Relaxed surfaces of SrGa2O4 (P21/m)

Miller indices refer to the conventional cell with roughly a = 5.9 Å, b = 4.0 Å, c = 7.5 Å, beta = 101.2°. A slab's termination, or an adsorbate's site, needn't be the most stable one. Unless it was free, the lattice is the bulk crystal's, which may come from another functional.

A (010) slab (12 Ga, 24 O and 6 Sr atoms), relaxed in r2SCAN:
42
Lattice="5.8057 0 0 -1.4559 7.2832 0 0 0 25.4281" pbc="T T F"
Sr 3.617 4.313 7.604
O 5.077 2.219 7.707
O 2.158 2.271 7.721
O 0.739 6.931 7.698
O 3.616 6.88 7.677
Ga 0.732 0.888 7.758
Ga 3.606 0.983 7.914
O -0.778 5.137 9.629
O 2.232 5.118 9.625
O 0.727 0.58 9.739
Sr 0.72 3.137 9.688
Ga 0.734 6.396 9.66
Ga 3.619 6.531 9.681
O 3.621 0.554 9.793
Ga 0.741 0.816 11.722
O 2.124 2.232 11.738
O 5.123 2.209 11.738
Sr 3.631 4.218 11.684
O 0.728 6.773 11.703
O 3.625 6.766 11.707
Ga 3.611 0.957 11.762
O 0.725 0.517 13.721
O 3.622 0.51 13.725
Sr 0.719 3.066 13.744
O -0.773 5.074 13.69
O 2.226 5.051 13.69
Ga 0.739 6.327 13.666
Ga 3.609 6.467 13.706
O 0.729 6.73 15.636
Ga 0.731 0.752 15.747
Sr 3.629 4.146 15.74
O 3.623 6.703 15.689
Ga 3.616 0.887 15.768
O 5.128 2.146 15.799
O 2.118 2.165 15.803
Ga 0.744 6.3 17.514
O 3.611 0.352 17.73
O 2.192 5.013 17.707
O -0.727 5.065 17.721
Ga 3.618 6.395 17.67
O 0.734 0.403 17.751
Sr 0.733 2.97 17.824

A (101) slab (12 Ga, 24 O and 6 Sr atoms), relaxed in r2SCAN:
42
Lattice="4.0112 0 0 0 10.2848 0 0 0 25.9652" pbc="T T F"
O 1.003 2.329 7.559
Ga 3.008 1.975 7.913
O 3.008 3.933 7.94
Ga 1.003 4.215 7.899
O 1.003 6.133 7.875
O 3.008 0.097 7.993
Sr 3.008 7.834 8.141
Sr 1.003 0.403 9.468
O 1.003 4.246 9.836
Ga 1.003 6.225 9.833
O 1.003 8.189 9.813
O 3.008 2.068 9.911
O 3.008 6.011 10.035
Ga 3.008 3.959 10.104
O 1.003 6.355 11.805
Ga 1.003 8.4 11.803
O 1.003 0.043 11.964
O 3.008 4.176 12.032
Ga 3.008 6.168 12.022
O 3.008 8.104 12.105
Sr 3.008 1.656 12.35
Sr 1.003 4.529 13.615
Ga 1.003 0.018 13.943
O 1.003 2.009 13.933
O 1.003 8.366 13.86
O 3.008 6.142 14.001
Ga 3.008 8.071 14.163
O 3.008 10.116 14.161
O 1.003 0.175 15.93
Ga 1.003 2.227 15.862
O 3.008 1.94 16.129
O 1.003 4.117 16.054
Ga 3.008 10.246 16.132
O 3.008 8.281 16.152
Sr 3.008 5.783 16.497
Sr 1.003 8.636 17.824
O 1.003 2.252 18.025
O 1.003 6.089 17.972
O 3.008 0.052 18.09
Ga 3.008 1.97 18.066
Ga 1.003 4.21 18.052
O 3.008 3.856 18.406
